Relaxed structures: In0.375Al0.4375Ga0.1875As0.3125Sb0.6875/Al0.625Ga0.375As0.375Sb0.625 on Al0.625Ga0.375Sb(001)

Each layer is strained to the substrate's lattice, and an alloy is one quasirandom cell.

Bulk In0.375Al0.4375Ga0.1875As0.3125Sb0.6875, strained in its (001) plane (7 Al, 5 As, 3 Ga, 6 In and 11 Sb atoms), relaxed in r2SCAN+rVV10:
32
Lattice="8.6889 0 0 0 8.6889 0 0 0 12.2746" pbc="T T T"
In 4.218 4.459 0.82
Al 0.15 4.364 0.947
In 4.308 8.58 0.9
Ga 0.044 8.662 0.99
Sb 6.573 4.442 2.327
As 6.588 8.599 2.313
As 2.108 8.685 2.433
As 2.122 4.341 2.453
Al 2.148 6.527 3.718
Al 2.236 2.153 3.787
Al 6.537 6.638 3.782
In 6.441 2.081 3.851
Sb 4.326 6.539 5.246
As 4.214 2.146 5.32
Sb 0.014 6.533 5.289
Sb 0.103 2.149 5.391
Ga 4.288 0.07 6.74
Al 4.301 4.251 6.709
Al 0.024 4.383 6.844
Ga 0.039 8.641 6.853
Sb 6.49 0.001 8.252
Sb 6.479 4.346 8.259
Sb 2.199 4.45 8.363
Sb 2.194 8.592 8.352
In 2.127 2.158 9.942
In 6.577 2.171 9.98
Al 2.267 6.539 10.028
In 6.444 6.52 10.031
As 4.234 6.543 11.492
Sb 4.334 2.154 11.58
Sb 0.113 6.532 11.64
Sb 0.03 2.153 11.762

Bulk Al0.625Ga0.375As0.375Sb0.625, strained in its (001) plane (10 Al, 6 As, 6 Ga and 10 Sb atoms), relaxed in r2SCAN+rVV10:
32
Lattice="8.6889 0 0 0 8.6889 0 0 0 11.5628" pbc="T T T"
Ga 4.334 4.222 0.624
Ga 4.234 0.108 0.704
Ga 0.003 4.345 0.654
Al 0.124 0.005 0.78
As 2.178 0.045 2.171
Sb 6.509 0.035 2.162
Sb 2.164 4.316 2.165
Sb 6.521 4.301 2.156
Al 2.181 6.643 3.532
Al 2.074 2.06 3.64
Al 6.503 6.513 3.639
Al 6.638 2.165 3.751
As 0.048 2.13 5.128
Sb 4.32 2.145 5.096
Sb 0.034 6.537 5.126
Sb 4.306 6.547 5.122
Al 0.122 4.214 6.521
Al 0.013 0.109 6.613
Ga 4.227 4.329 6.555
Al 4.338 0.019 6.674
As 6.516 0.05 7.944
As 2.174 0.032 7.95
As 2.178 4.303 7.953
Sb 6.501 4.316 7.95
Al 2.169 6.516 9.205
Ga 2.254 2.163 9.328
Al 6.52 6.651 9.308
Ga 6.414 2.075 9.414
Sb 0.02 2.146 10.782
As 4.305 2.137 10.785
Sb 4.311 6.538 10.795
Sb 0.035 6.55 10.775

A superlattice of the two layers (26 Al, 17 As, 13 Ga, 9 In and 31 Sb atoms), relaxed in r2SCAN:
96
Lattice="8.6889 0 0 0 8.6889 0 0 0 35.7615" pbc="T T T"
Al 0.156 4.22 0.818
Ga 0.046 0.075 0.92
In 4.198 4.336 0.877
In 4.334 0.003 0.989
Sb 6.614 4.385 2.278
As 6.637 8.663 2.325
As 2.079 0.035 2.421
As 2.062 4.292 2.426
Al 2.121 6.52 3.66
Al 6.571 6.625 3.705
Al 2.211 2.152 3.807
In 6.474 2.1 3.902
Sb 4.333 6.531 5.167
As 4.211 2.151 5.313
Sb 0.013 6.526 5.267
Sb 0.118 2.152 5.445
Ga 4.289 0.053 6.708
Al 4.3 4.263 6.685
Al 0.027 4.398 6.856
Ga 0.04 8.621 6.858
Sb 6.471 4.351 8.25
Sb 6.483 8.677 8.242
Sb 2.203 8.578 8.348
Sb 2.209 4.456 8.359
In 2.131 2.156 9.937
In 6.578 2.167 9.968
Al 2.271 6.532 10.032
In 6.439 6.517 10.03
As 4.235 6.535 11.492
Sb 4.34 2.152 11.58
Sb 0.11 6.522 11.636
Sb 0.027 2.152 11.765
In 4.23 4.459 13.101
Al 0.138 4.366 13.234
In 4.305 8.571 13.17
Ga 0.041 8.647 13.264
Sb 6.567 4.455 14.642
As 6.58 8.574 14.586
As 2.127 4.347 14.72
As 2.11 8.675 14.708
Al 2.237 2.16 16.039
Al 2.151 6.519 16.007
In 6.419 2.056 16.11
Al 6.53 6.653 16.115
Sb 0.097 2.147 17.605
As 4.202 2.135 17.582
Sb 0.033 6.559 17.599
Sb 4.303 6.551 17.584
Ga 4.3 4.23 18.982
Ga 0.006 4.352 19.039
Ga 4.208 0.108 19.077
Al 0.128 0.01 19.165
Sb 6.498 0.047 20.527
Sb 6.503 4.296 20.513
As 2.17 0.042 20.569
Sb 2.156 4.329 20.561
Al 2.176 6.648 21.931
Al 2.07 2.066 22.028
Al 6.494 6.516 21.998
Al 6.63 2.17 22.127
As 0.04 2.135 23.511
Sb 4.317 2.149 23.481
Sb 0.018 6.54 23.505
Sb 4.31 6.55 23.503
Al 0.117 4.221 24.908
Ga 4.227 4.334 24.94
Al 0.008 0.111 24.998
Al 4.337 0.021 25.056
As 2.176 0.033 26.336
As 6.51 0.051 26.332
As 2.179 4.309 26.34
Sb 6.497 4.322 26.338
Al 2.174 6.52 27.601
Ga 2.258 2.166 27.721
Al 6.515 6.654 27.701
Ga 6.408 2.079 27.799
Sb 0.016 2.15 29.158
As 4.31 2.141 29.192
Sb 4.314 6.542 29.206
Sb 0.034 6.551 29.159
Ga 4.341 4.224 30.609
Ga 0.003 4.344 30.6
Al 0.123 0.012 30.716
Ga 4.243 0.113 30.687
Sb 6.541 0.039 32.137
As 2.157 0.058 32.122
Sb 2.146 4.31 32.129
Sb 6.549 4.3 32.138
Al 2.154 6.654 33.468
Al 2.046 2.056 33.619
Al 6.555 6.519 33.621
Al 6.692 2.161 33.743
Sb 4.33 2.133 34.988
Sb 4.299 6.552 34.987
Sb 0.074 6.538 35.147
As 0.07 2.125 35.181
